Relaxed point defects in YGaO3 (Pnma)

Each is one defect in a periodic cell, named by the atoms that it adds and removes. Nearby atoms may have rearranged, and its site needn't be the most stable one. Unless it was free, the lattice is the bulk crystal's, which may come from another functional.

One O vacancy (Ga16O47Y16, charge +2), loosely relaxed in r2SCAN:
79
Lattice="0 0 10.5119 -5.5355 -7.546 5.2559 5.5355 -7.546 5.2559" pbc="T T T"
Ga 2.744 -3.78 2.64
Y -0.364 -1.893 2.747
O 1.087 -3.375 3.637
O -1.682 -3.411 4.254
O -0.162 -5.703 4.663
Ga 0.033 -3.799 5.234
Y -2.374 -5.688 5.295
Y 3.126 -5.654 5.32
O 0.192 -1.887 5.77
O -3.843 -7.158 6.269
O 1.701 -7.164 6.273
O 1.702 -4.194 6.28
O 4.414 -7.179 6.834
O -1.01 -4.243 6.821
O -1.079 -7.155 6.853
O -2.562 -9.444 7.333
O 2.96 -9.427 7.442
Y 0.417 -5.699 7.78
Ga -2.564 -3.837 7.769
Ga 2.754 -11.326 7.89
Ga -2.754 -7.54 7.872
Ga 2.779 -7.516 7.914
Y -0.331 -1.843 7.937
Y -0.377 -9.415 8.025
O -3.021 -5.589 8.453
O 2.601 -5.634 8.459
O 1.082 -10.933 8.912
O -4.453 -7.917 8.882
O 1.088 -7.913 8.901
O 1.106 -3.33 8.913
O -1.692 -10.927 9.506
O -1.694 -7.924 9.484
O 3.867 -7.904 9.505
O -1.754 -3.35 9.455
O -0.215 -5.639 9.944
O -0.185 -13.2 10.021
Y -3.151 -9.427 10.396
Y 2.401 -9.424 10.383
Ga -0.005 -11.308 10.531
Ga -0.004 -7.52 10.493
Ga 0.003 -3.767 10.489
Ga -0.006 -0.017 10.503
Y 3.121 -5.711 10.634
Y -2.418 -5.642 10.599
O 0.189 -9.419 11.014
O 0.153 -1.892 11.069
O -3.879 -7.11 11.528
O 1.681 -4.184 11.52
O 1.66 -11.728 11.632
O 1.656 -7.157 11.555
O -1.08 -7.18 12.135
O 4.445 -7.149 12.101
O -1.122 -4.169 12.085
O -1.033 -11.664 12.183
O 2.961 -9.487 12.559
O -2.625 -9.414 12.57
Y 0.341 -13.303 12.973
Y 0.355 -5.626 13.008
Ga -2.753 -11.313 13.145
Y -0.467 -9.33 13.129
Ga 2.743 -7.593 13.146
Ga -2.806 -7.53 13.127
O -2.978 -5.65 13.654
O 2.536 -5.696 13.694
O 1.126 -8.143 14.196
O -4.459 -7.919 14.16
O -1.562 -10.805 14.715
O -1.698 -7.93 14.736
O 3.878 -7.945 14.713
O -0.175 -13.105 15.164
Y -3.15 -9.415 15.685
Ga 0.009 -7.584 15.748
Ga 0.014 -15.06 15.756
Y 2.508 -9.349 15.817
Ga -0.118 -11.317 15.938
O 0.25 -9.474 16.329
O 1.667 -11.663 16.705
O -1.135 -11.782 17.436
Y 0.342 -13.241 18.368

One O vacancy (Ga16O47Y16, charge +1, atomic moments summing to 0.6 μB), loosely relaxed in r2SCAN:
79
Lattice="0 0 10.5119 -5.5355 -7.546 5.2559 5.5355 -7.546 5.2559" pbc="T T T"
Ga -2.77 -3.777 2.635
Y -0.364 -1.892 2.731
O 1.092 -3.371 3.643
O -1.679 -3.385 4.246
O -0.179 -5.68 4.677
Ga 0.018 -3.786 5.243
Y -2.384 -5.674 5.321
Y 3.135 -5.658 5.333
O 0.195 -1.89 5.796
O -3.849 -7.144 6.273
O 1.691 -7.146 6.278
O 1.689 -4.192 6.278
O 4.428 -7.153 6.844
O -1.059 -4.213 6.841
O -1.09 -7.135 6.858
O -2.567 -9.436 7.333
O 2.962 -9.429 7.381
Y 0.394 -5.68 7.787
Ga -2.665 -3.803 7.828
Ga -2.759 -7.542 7.879
Ga 2.773 -7.529 7.9
Ga 2.764 -3.771 7.884
Y -0.374 -9.427 7.993
Y -0.352 -1.861 7.959
O -2.997 -5.621 8.455
O 2.583 -5.647 8.453
O 1.088 -10.92 8.916
O -4.446 -7.94 8.895
O 1.086 -7.938 8.906
O 1.088 -3.349 8.903
O -1.681 -10.923 9.491
O -1.684 -7.943 9.485
O 3.864 -7.933 9.495
O -1.711 -3.355 9.474
O -0.206 -5.65 9.948
O -0.19 -13.201 9.979
Y -3.144 -9.433 10.403
Y 2.397 -9.423 10.396
Ga -0.003 -11.314 10.525
Ga -5.526 -7.534 10.506
Ga -0.003 -7.534 10.506
Ga 0.004 -3.77 10.5
Ga -0.006 -0.006 10.504
Y 3.14 -5.677 10.62
Y -2.402 -5.65 10.609
O 0.194 -9.427 11.052
O 0.174 -1.888 11.067
O -3.867 -7.118 11.534
O 1.669 -7.143 11.541
O 1.682 -4.184 11.525
O 1.666 -11.735 11.584
O -1.079 -7.161 12.132
O 4.446 -7.144 12.108
O -1.101 -4.174 12.103
O -1.058 -11.695 12.158
O 2.955 -9.459 12.571
O -2.594 -9.424 12.57
Y 0.354 -13.268 13.005
Y 0.366 -5.637 13.02
Ga 2.751 -7.568 13.14
Ga -2.785 -7.542 13.133
Ga 2.764 -3.777 13.136
Y -0.426 -9.401 13.196
O -2.972 -5.657 13.675
O 2.559 -5.676 13.691
O 1.109 -8.049 14.181
O -4.451 -7.939 14.163
O -1.653 -10.86 14.729
O 3.866 -7.952 14.725
O -1.686 -7.948 14.74
O -0.186 -13.17 15.183
Y -3.148 -9.419 15.686
Y 2.443 -9.392 15.745
Ga -0.035 -11.306 15.802
Ga 0.004 -7.558 15.759
O 0.215 -9.437 16.332
O 1.68 -11.694 16.757
O -1.098 -11.741 17.376
Y 0.355 -13.21 18.321

One Y vacancy (Ga16O48Y15, charge -3), loosely relaxed in r2SCAN:
79
Lattice="0 0 10.5119 -5.5355 -7.546 5.2559 5.5355 -7.546 5.2559" pbc="T T T"
Ga -2.768 -3.785 2.64
Y -0.373 -1.843 2.708
O 1.071 -3.395 3.628
O -1.646 -3.316 4.195
O -0.247 -5.662 4.684
Ga -0.009 -3.765 5.244
Ga -5.501 -7.498 5.312
Y -2.423 -5.661 5.419
Y 3.221 -5.662 5.431
O 0.203 -1.882 5.831
O -3.749 -7.286 6.152
O 1.659 -7.127 6.265
O 1.658 -4.196 6.264
O -1.083 -7.154 6.847
O 4.377 -7.235 6.786
O -1.082 -4.168 6.846
O 2.946 -9.452 7.341
O -2.59 -9.435 7.328
Y 0.334 -5.661 7.777
Ga -2.898 -7.499 7.882
Ga 2.794 -7.533 7.869
Y -0.408 -9.427 7.985
Y -0.408 -1.894 7.985
O -2.842 -5.661 8.398
O 2.528 -5.661 8.423
O 1.075 -10.898 8.894
O 1.094 -7.953 8.9
O 1.093 -3.369 8.899
O -4.381 -8.094 8.981
O -1.671 -10.892 9.466
O -1.676 -7.952 9.488
O 3.863 -7.942 9.488
O -1.677 -3.37 9.487
O -0.174 -13.207 9.903
O -0.185 -5.661 9.949
Y -3.123 -9.456 10.423
Y 2.388 -9.446 10.419
Ga -5.497 -7.518 10.465
Ga 0.004 -7.54 10.511
Y -2.412 -5.663 10.54
Ga 0.004 -3.782 10.509
Ga 0.035 -11.371 10.569
Y 3.205 -5.661 10.558
O 0.194 -9.407 11.067
O 0.194 -1.915 11.066
O 1.788 -11.581 11.406
O 1.696 -7.112 11.528
O 1.696 -4.21 11.528
O -3.823 -7.131 11.551
O -1.159 -11.636 12.043
O 4.443 -7.174 12.135
O -1.084 -7.117 12.112
O -1.084 -4.204 12.112
O -2.589 -9.417 12.597
O 2.946 -9.433 12.584
Ga 2.638 -11.368 13.136
Ga -2.743 -11.335 13.124
Ga 2.773 -7.541 13.145
Y 0.392 -5.661 13.053
Ga 2.774 -3.782 13.144
Y -0.374 -9.479 13.221
Ga -2.767 -7.538 13.154
O -2.972 -5.661 13.748
O 2.579 -5.661 13.742
O 1.07 -7.928 14.14
O 1.156 -10.774 14.237
O -4.46 -7.971 14.151
O -1.673 -10.927 14.742
O -1.645 -8.007 14.708
O 3.863 -7.976 14.722
O -0.162 -13.208 15.411
Ga 0.038 -11.351 15.718
Y -3.147 -9.423 15.675
Y 2.411 -9.41 15.679
Ga -0.008 -7.558 15.758
O 0.203 -9.442 16.343
O 1.712 -11.738 16.805
O -1.091 -11.694 17.389
Y 0.369 -13.207 18.231

One Y vacancy (Ga16O48Y15, charge -2, atomic moments summing to 0.8 μB), loosely relaxed in r2SCAN:
79
Lattice="0 0 10.5119 -5.5355 -7.546 5.2559 5.5355 -7.546 5.2559" pbc="T T T"
Ga -2.757 -3.776 2.636
Y -0.358 -1.87 2.73
O 1.081 -3.397 3.642
O -1.645 -3.312 4.197
O -0.23 -5.662 4.681
Ga -5.464 -7.483 5.271
Y 3.161 -5.66 5.345
Ga -0.007 -3.771 5.256
Y -2.411 -5.661 5.403
O 0.2 -1.883 5.824
O -3.749 -7.277 6.149
O 1.667 -7.123 6.276
O 1.665 -4.199 6.276
O -1.083 -7.156 6.847
O 4.371 -7.158 6.775
O -1.083 -4.166 6.847
O -2.596 -9.435 7.347
O 2.982 -9.408 7.325
Y 0.317 -5.661 7.799
Ga -2.903 -7.49 7.881
Ga 2.752 -7.523 7.901
Ga 2.752 -3.799 7.899
Y -0.413 -9.421 7.977
Y -0.413 -1.902 7.976
O -2.837 -5.661 8.401
O 2.52 -5.661 8.449
O 1.092 -10.88 8.877
O 1.081 -7.965 8.911
O 1.082 -3.358 8.91
O -4.387 -8.084 8.974
O -1.674 -10.922 9.496
O -1.678 -7.957 9.486
O 3.867 -7.934 9.477
O -1.679 -3.365 9.485
O -0.179 -13.207 9.882
O -0.192 -5.661 9.968
Y -3.127 -9.451 10.419
Y 2.396 -9.437 10.432
Ga 0.071 -11.385 10.526
Ga -0.008 -7.553 10.516
Ga -5.501 -7.52 10.465
Y -2.409 -5.661 10.541
Ga -0.009 -3.769 10.516
Y 3.189 -5.661 10.583
O 0.185 -9.439 11.075
O 0.185 -1.882 11.075
O 1.786 -11.59 11.404
O -3.812 -7.147 11.545
O 1.688 -7.136 11.528
O 1.687 -4.187 11.528
O -1.164 -11.711 12.029
O 4.445 -7.182 12.141
O -1.08 -7.135 12.121
O -1.081 -4.187 12.121
O -2.554 -9.459 12.581
O 2.939 -9.434 12.603
Y 0.382 -5.661 13.039
Ga 2.631 -11.378 13.136
Ga -2.756 -7.546 13.149
Ga 2.772 -7.546 13.137
Ga 2.772 -3.777 13.137
Y -0.359 -9.452 13.241
O -2.964 -5.661 13.735
O 2.575 -5.661 13.697
O -4.443 -7.988 14.134
O 1.148 -10.783 14.23
O 1.082 -7.926 14.154
O -1.668 -10.935 14.732
O -1.645 -8.011 14.709
O 3.862 -7.946 14.753
O -0.162 -13.208 15.437
Ga 0.033 -11.349 15.719
Y -3.14 -9.433 15.688
Y 2.408 -9.418 15.674
Ga -0.006 -7.552 15.768
O 0.199 -9.44 16.335
O 1.722 -11.721 16.801
O -1.09 -11.687 17.396
Y 0.389 -13.207 18.21

One Ga vacancy (Ga15O48Y16, charge -3), loosely relaxed in r2SCAN:
79
Lattice="0 0 10.5119 -5.5355 -7.546 5.2559 5.5355 -7.546 5.2559" pbc="T T T"
Y -0.372 -1.81 2.549
O 1.063 -3.33 3.638
O -1.663 -3.35 4.221
O -0.207 -5.65 4.725
Y -2.42 -5.681 5.327
Ga -0.005 -3.736 5.272
Ga 0.001 -0.002 5.255
Y 3.321 -5.882 5.362
O 0.206 -1.885 5.918
O 1.719 -4.236 6.246
O -3.691 -7.165 6.334
O 1.67 -7.178 6.298
O -1.128 -4.243 6.827
O -1.012 -7.185 6.9
O 4.347 -7.192 7.02
O -2.572 -9.457 7.297
O 2.932 -9.453 7.353
Y 0.388 -5.629 7.728
Y -0.368 -9.454 7.936
Ga -2.715 -7.548 7.907
Ga -2.766 -3.774 7.883
Ga 2.769 -3.774 7.883
Ga 2.744 -7.541 7.965
Y -0.395 -1.733 8.184
O -2.968 -5.659 8.466
O 2.507 -5.648 8.507
O 1.107 -10.875 8.921
O -4.459 -7.985 8.897
O 1.083 -7.997 8.937
O 1.08 -3.348 8.853
O -1.66 -10.826 9.455
O -1.667 -7.981 9.491
O -1.696 -3.377 9.482
O 3.816 -7.954 9.587
O -0.207 -5.669 9.896
O -0.14 -13.086 10.027
Y 2.402 -9.472 10.421
Y -3.176 -9.446 10.397
Ga -0.037 -11.275 10.528
Ga 0.001 -7.547 10.511
Ga 0.039 -3.82 10.493
Y -2.4 -5.623 10.602
Y 3.178 -5.649 10.625
O 0.142 -2.009 10.993
O 0.209 -9.426 11.126
O -3.815 -7.14 11.436
O 1.698 -11.718 11.539
O 1.669 -7.113 11.532
O 1.663 -4.267 11.567
O -1.081 -7.098 12.086
O 4.461 -7.109 12.126
O -1.105 -4.219 12.101
O -1.078 -11.747 12.169
O -2.505 -9.446 12.515
O 2.969 -9.435 12.556
Y 0.396 -13.36 12.839
Ga -2.742 -7.553 13.057
Ga 2.717 -7.547 13.116
Y 0.369 -5.64 13.086
Ga -2.767 -3.774 13.139
Ga 2.769 -3.774 13.139
Y -0.386 -9.466 13.295
O -2.929 -5.641 13.669
O 2.573 -5.638 13.725
O -4.346 -7.902 14.003
O 1.014 -7.91 14.123
O 1.129 -10.853 14.194
O -1.668 -7.916 14.723
O 3.693 -7.928 14.689
O -1.718 -10.858 14.777
O -0.204 -13.209 15.106
Ga 0.007 -11.358 15.749
Y 2.422 -9.414 15.694
Y -3.317 -9.211 15.661
Ga 0.001 -7.547 15.767
O 0.209 -9.444 16.298
O 1.666 -11.744 16.801
O -1.061 -11.765 17.384
Y 0.375 -13.283 18.472

One Ga vacancy (Ga15O48Y16, charge -2, atomic moments summing to 0.9 μB), loosely relaxed in r2SCAN:
79
Lattice="0 0 10.5119 -5.5355 -7.546 5.2559 5.5355 -7.546 5.2559" pbc="T T T"
Ga 2.769 -3.774 2.628
Y -0.372 -1.828 2.606
O 1.068 -3.335 3.645
O -1.66 -3.345 4.217
O -0.204 -5.65 4.73
Y 3.289 -5.859 5.34
Y -2.414 -5.685 5.338
Ga -0.005 -3.74 5.276
Ga 0.001 -0.002 5.256
O 0.201 -1.884 5.91
O -3.691 -7.168 6.338
O 1.677 -7.178 6.292
O 1.719 -4.225 6.251
O -1.127 -4.234 6.832
O -1.008 -7.188 6.902
O 4.364 -7.199 7.001
O -2.566 -9.461 7.314
O 2.932 -9.454 7.348
Y 0.383 -5.631 7.725
Y -0.366 -9.453 7.933
Ga 2.728 -7.557 7.947
Ga -2.71 -7.55 7.911
Ga -2.768 -3.775 7.883
Ga 2.769 -3.774 7.883
Y -0.417 -1.747 8.154
O -2.96 -5.658 8.471
O 2.521 -5.657 8.484
O 1.105 -10.884 8.923
O -4.45 -7.982 8.91
O 1.085 -8 8.936
O 1.078 -3.336 8.867
O -1.65 -10.859 9.465
O -1.666 -7.99 9.499
O -1.69 -3.363 9.481
O 3.83 -7.957 9.551
O -0.212 -5.669 9.891
O -0.147 -13.097 9.998
Y -3.173 -9.454 10.405
Y 2.405 -9.464 10.417
Ga -0.016 -11.273 10.541
Ga 0.001 -7.547 10.511
Ga 0.019 -3.823 10.48
Y -2.404 -5.63 10.604
Y 3.174 -5.64 10.617
O 0.15 -1.999 11.022
O 0.213 -9.426 11.13
O 1.692 -11.732 11.54
O -3.83 -7.138 11.475
O 1.667 -7.103 11.524
O 1.653 -4.234 11.556
O -1.084 -7.093 12.086
O 4.453 -7.112 12.113
O -1.102 -4.21 12.097
O -1.076 -11.757 12.154
O -2.522 -9.436 12.539
O 2.96 -9.437 12.551
Y 0.416 -13.349 12.867
Ga -2.724 -7.535 13.076
Ga 2.712 -7.544 13.111
Y 0.367 -5.64 13.089
Ga -2.766 -3.774 13.139
Y -0.381 -9.464 13.296
O -2.93 -5.64 13.675
O 2.568 -5.634 13.708
O -4.363 -7.896 14.024
O 1.01 -7.906 14.12
O 1.129 -10.86 14.19
O -1.676 -7.917 14.73
O 3.693 -7.928 14.683
O -1.717 -10.869 14.771
O -0.199 -13.21 15.114
Ga 0.007 -11.354 15.746
Y 2.415 -9.409 15.684
Y -3.284 -9.238 15.684
Ga 0.001 -7.547 15.767
O 0.205 -9.444 16.292
O 1.662 -11.748 16.805
O -1.066 -11.76 17.377
Y 0.375 -13.264 18.415

One interstitial O atom (Ga16O49Y16, charge -2), loosely relaxed in r2SCAN:
81
Lattice="0 0 10.5119 -5.5355 -7.546 5.2559 5.5355 -7.546 5.2559" pbc="T T T"
Y -0.25 -1.791 2.574
Ga 2.748 -3.776 2.653
O 1.12 -3.337 3.654
O -1.442 -3.03 3.8
O -0.323 -5.612 4.745
Ga -0.044 -7.514 5.252
Y -2.657 -5.832 5.272
Y 3.137 -5.615 5.354
Ga -0.257 -3.732 5.36
O -2.181 -3.839 5.773
O 0.131 -1.855 5.874
O 1.653 -7.087 6.24
O 1.704 -4.136 6.229
O -3.935 -7.314 6.341
O -1.154 -7.117 6.841
O 4.438 -7.111 6.829
O 2.975 -9.358 7.161
O -2.587 -9.436 7.369
O -0.633 -4.005 7.399
Ga -2.657 -3.856 7.714
Ga 2.767 -7.566 7.84
Y 0.423 -5.75 7.762
Ga -2.753 -7.547 7.929
Ga 2.74 -3.751 7.87
Y -0.37 -9.478 8.026
Y -0.366 -1.904 8.088
O -2.956 -5.679 8.438
O 2.595 -5.66 8.432
O 1.155 -10.918 8.935
O 1.097 -7.975 8.869
O -4.446 -7.923 8.966
O 1.25 -3.271 9.024
O -1.652 -10.916 9.506
O -1.656 -8.007 9.508
O 3.856 -7.84 9.478
O -1.75 -3.405 9.557
O -0.219 -13.22 9.847
O -0.163 -5.691 9.908
Y -3.218 -9.508 10.407
Y 2.542 -9.458 10.397
Ga 0.007 -11.354 10.544
Ga 0.037 -7.564 10.519
Ga 0.005 -3.806 10.452
Ga 5.515 -7.553 10.557
Y -2.371 -5.616 10.591
Y 3.125 -5.643 10.599
O 0.153 -1.892 10.919
O 0.287 -9.459 11.072
O -3.853 -7.115 11.526
O 1.68 -7.103 11.538
O 1.672 -4.175 11.557
O 1.3 -12.06 11.721
O -1.079 -4.242 12.01
O -1.183 -11.732 12.124
O -1.058 -7.134 12.106
O 4.419 -7.104 12.137
O -2.55 -9.411 12.545
O 2.928 -9.411 12.659
Ga -2.741 -7.543 13.081
Ga 2.745 -7.527 13.137
Y 0.322 -5.6 13.107
Y 0.28 -13.226 13.165
Y -0.355 -9.463 13.204
O -2.911 -5.613 13.607
O 2.529 -5.655 13.716
O 1.061 -10.898 14.186
O -4.398 -7.871 14.16
O 1.031 -7.92 14.157
O -1.701 -7.954 14.725
O 3.829 -7.935 14.743
O -1.654 -10.901 14.751
O -0.186 -13.176 15.344
Y 2.351 -9.443 15.561
Y -3.134 -9.434 15.697
Ga 5.496 -7.519 15.727
Ga -0.011 -11.27 15.783
O 0.161 -9.391 16.36
O 1.671 -11.685 16.795
O -1.094 -11.679 17.411
Y 0.411 -13.174 18.226
Ga 2.831 -11.231 18.323

One interstitial O atom (Ga16O49Y16, charge -1, atomic moments summing to 0.9 μB), loosely relaxed in r2SCAN:
81
Lattice="0 0 10.5119 -5.5355 -7.546 5.2559 5.5355 -7.546 5.2559" pbc="T T T"
Ga 2.764 -3.773 2.646
Ga -2.711 -3.709 2.636
Y -0.276 -1.813 2.621
O 1.131 -3.334 3.662
O -1.441 -3.081 3.982
O -0.319 -5.607 4.735
Ga -0.01 -7.517 5.259
Y -2.589 -5.913 5.295
Y 3.156 -5.626 5.346
Ga -0.076 -3.733 5.287
O -2.627 -3.814 5.681
O 0.194 -1.843 5.867
O 1.707 -4.148 6.238
O -3.923 -7.33 6.327
O 1.66 -7.079 6.262
O 4.44 -7.135 6.817
O -1.12 -7.126 6.857
O -0.793 -4.017 7.127
O 2.987 -9.378 7.26
O -2.58 -9.438 7.355
Ga 2.767 -7.537 7.842
Y 0.408 -5.675 7.77
Ga -2.727 -3.812 7.767
Ga -2.752 -7.552 7.922
Y -0.369 -9.452 8.001
Y -0.375 -1.918 8.04
O -2.961 -5.672 8.421
O 2.597 -5.651 8.438
O 1.114 -10.905 8.901
O 1.098 -7.948 8.882
O -4.439 -7.917 8.955
O 1.181 -3.339 8.959
O -1.657 -10.912 9.497
O -1.658 -7.99 9.503
O 3.902 -7.811 9.457
O -1.708 -3.402 9.508
O -0.216 -13.23 9.847
O -0.182 -5.675 9.922
Y -3.162 -9.473 10.418
Y 2.483 -9.302 10.38
Ga 0.002 -11.344 10.507
Ga 0.011 -7.55 10.515
Ga 0.005 -3.801 10.483
Ga -5.527 -7.548 10.57
Y -2.385 -5.607 10.591
Y 3.149 -5.629 10.61
O 0.15 -1.91 10.957
O 0.266 -9.458 11.072
O -3.833 -7.107 11.535
O 1.689 -7.117 11.522
O 1.677 -4.175 11.55
O 1.268 -12.083 11.73
O -1.164 -11.756 12.114
O -1.062 -7.132 12.112
O 4.427 -7.109 12.134
O -1.082 -4.211 12.062
O -2.535 -9.419 12.561
O 2.931 -9.403 12.628
Ga -2.766 -11.301 13.124
Ga -2.745 -7.549 13.099
Ga 2.757 -7.528 13.149
Y 0.337 -5.623 13.088
Y 0.262 -13.281 13.189
Y -0.341 -9.454 13.217
O 2.536 -5.652 13.707
O -2.921 -5.625 13.651
O 1.101 -10.884 14.187
O -4.4 -7.924 14.158
O 1.05 -7.911 14.161
O -1.65 -10.905 14.748
O -1.687 -7.965 14.74
O 3.834 -7.955 14.744
O -0.156 -13.168 15.351
Y 2.391 -9.454 15.623
Y -3.153 -9.457 15.685
Ga 5.506 -7.539 15.716
Ga 0.006 -11.267 15.785
O 0.194 -9.393 16.347
O 1.699 -11.671 16.802
O -1.089 -11.681 17.398
Y 0.41 -13.166 18.235

One interstitial Y atom (Ga16O48Y17, charge +3), loosely relaxed in r2SCAN:
81
Lattice="0 0 10.5119 -5.5355 -7.546 5.2559 5.5355 -7.546 5.2559" pbc="T T T"
Ga 2.714 -3.7 2.673
Y -0.332 -1.816 2.696
O 1.126 -3.265 3.675
O -1.612 -3.347 4.172
O -0.042 -5.674 4.644
Y -2.165 -5.674 5.174
Y 3.116 -5.672 5.237
Ga 0.06 -3.747 5.218
O 0.219 -1.871 5.774
O -3.658 -7.248 6.058
O 1.697 -7.135 6.266
O 1.693 -4.214 6.266
O -1.022 -7.201 6.791
O 4.508 -7.072 6.827
O -1.022 -4.149 6.792
O -2.599 -9.42 7.313
O 3.001 -9.431 7.318
Ga -2.689 -7.583 7.845
Y 0.247 -5.676 7.8
Ga -2.686 -3.765 7.842
Y -0.393 -9.474 7.922
Ga 2.555 -7.684 7.854
Ga 2.545 -3.658 7.853
Y -0.394 -1.87 7.921
O -2.781 -5.674 8.263
O 2.377 -5.672 8.559
O 1.091 -10.926 8.828
O -4.487 -7.759 8.82
O 1.047 -8.043 8.923
O 1.042 -3.301 8.925
O -1.661 -7.966 9.444
O 3.849 -7.792 9.439
O -1.666 -3.381 9.443
O -1.719 -10.933 9.516
O -0.111 -13.22 9.982
O -0.198 -5.673 9.977
Ga -0.032 -11.263 10.377
Y 2.414 -9.459 10.394
Y -3.103 -9.376 10.419
Ga -0.034 -0.083 10.377
Ga -0.018 -7.581 10.507
Y -2.41 -5.673 10.535
Ga -0.023 -3.766 10.505
Ga -5.494 -7.578 10.58
O 0.197 -9.482 11.05
Y 3.053 -5.675 11.087
O 0.193 -1.864 11.051
O 1.877 -11.646 11.309
O -3.803 -7.189 11.51
O 1.616 -7.223 11.577
O 1.616 -4.124 11.575
O -1.028 -11.818 12.078
O -1.106 -7.167 12.068
O -1.107 -4.178 12.068
O 4.432 -7.243 12.214
Y 0.905 -13.218 12.284
O -2.537 -9.46 12.571
O 2.937 -9.474 12.567
Y 0.299 -5.672 12.974
Ga -2.729 -7.568 13.114
Ga -2.73 -3.777 13.113
Y -0.335 -9.533 13.205
Ga 2.712 -7.649 13.185
O -2.904 -5.672 13.634
O 2.563 -5.674 13.554
Y -1.134 -13.212 13.808
O 1.04 -11.145 14.067
O -4.445 -7.965 14.085
O 1.126 -8.088 14.188
O -1.689 -11.096 14.692
O -1.613 -8 14.684
O 3.815 -7.961 14.773
O -0.189 -13.219 15.684
Y 2.433 -9.515 15.68
Y -3.125 -9.432 15.653
Ga 0.062 -7.599 15.729
Ga 0.04 -11.313 15.836
O 0.219 -9.476 16.286
O 1.733 -11.7 16.764
O -1.104 -11.65 17.469
Y 0.433 -13.219 18.247

One interstitial Y atom (Ga16O48Y17, charge +2, atomic moments summing to 1.1 μB), loosely relaxed in r2SCAN:
81
Lattice="0 0 10.5119 -5.5355 -7.546 5.2559 5.5355 -7.546 5.2559" pbc="T T T"
Ga 2.719 -3.723 2.67
Y -0.333 -1.818 2.69
O 1.116 -3.274 3.664
O -1.609 -3.322 4.17
O -0.087 -5.673 4.64
Y -2.198 -5.674 5.217
Ga 0.049 -3.755 5.212
Y 3.132 -5.673 5.273
Ga 0.039 -0.06 5.366
O 0.222 -1.894 5.801
O -3.665 -7.341 6.032
O 1.69 -7.143 6.237
O 1.689 -4.204 6.238
O -1.038 -7.187 6.796
O 4.491 -7.104 6.819
O -1.038 -4.161 6.797
O -2.606 -9.431 7.314
O 3.002 -9.411 7.336
Ga -2.74 -7.584 7.833
Ga 2.612 -7.622 7.837
Y 0.287 -5.674 7.785
Ga -2.737 -3.764 7.834
Ga 2.612 -3.723 7.835
Y -0.405 -9.434 7.933
Y -0.403 -1.911 7.936
O -2.865 -5.674 8.23
O 2.443 -5.673 8.44
O 1.082 -10.895 8.821
O 1.061 -7.994 8.905
O -4.496 -7.799 8.858
O 1.062 -3.352 8.906
O -1.683 -7.949 9.435
O -1.684 -3.398 9.437
O -1.721 -10.914 9.515
O 3.868 -7.782 9.479
O -0.111 -13.219 9.97
O -0.222 -5.673 9.953
Ga -0.039 -11.225 10.37
Y -3.109 -9.385 10.433
Y 2.406 -9.428 10.386
Ga -0.038 -0.12 10.374
Ga -0.029 -7.558 10.496
Y -2.447 -5.673 10.506
Ga -0.028 -3.787 10.498
O 0.177 -9.44 11.034
Y 3.063 -5.674 10.981
O 0.177 -1.906 11.035
O 1.872 -11.55 11.286
O -3.779 -7.22 11.526
O 1.618 -7.201 11.568
O 1.619 -4.147 11.567
Y 0.857 -13.217 12.138
O -1.045 -11.787 12.073
O -1.107 -7.153 12.071
O -1.107 -4.192 12.072
O 4.43 -7.256 12.231
O -2.534 -9.48 12.59
O 2.93 -9.463 12.57
Y 0.316 -5.673 12.977
Ga -2.726 -7.572 13.126
Ga -2.726 -3.772 13.126
Y -0.334 -9.529 13.201
Ga 2.72 -7.626 13.182
O 2.562 -5.674 13.605
O -2.926 -5.672 13.666
Y -0.956 -13.218 13.911
O 1.038 -11.1 14.11
O -4.453 -7.996 14.079
O 1.117 -8.074 14.176
O -1.666 -11.109 14.733
O -1.61 -8.023 14.682
O 3.816 -7.978 14.772
Y -3.129 -9.463 15.641
Y 2.428 -9.506 15.691
Ga 0.051 -7.591 15.723
O -0.076 -13.22 15.817
Ga 0.041 -11.289 15.876
O 0.222 -9.454 16.311
O 1.758 -11.671 16.781
O -1.106 -11.637 17.485
Y 0.424 -13.219 18.234
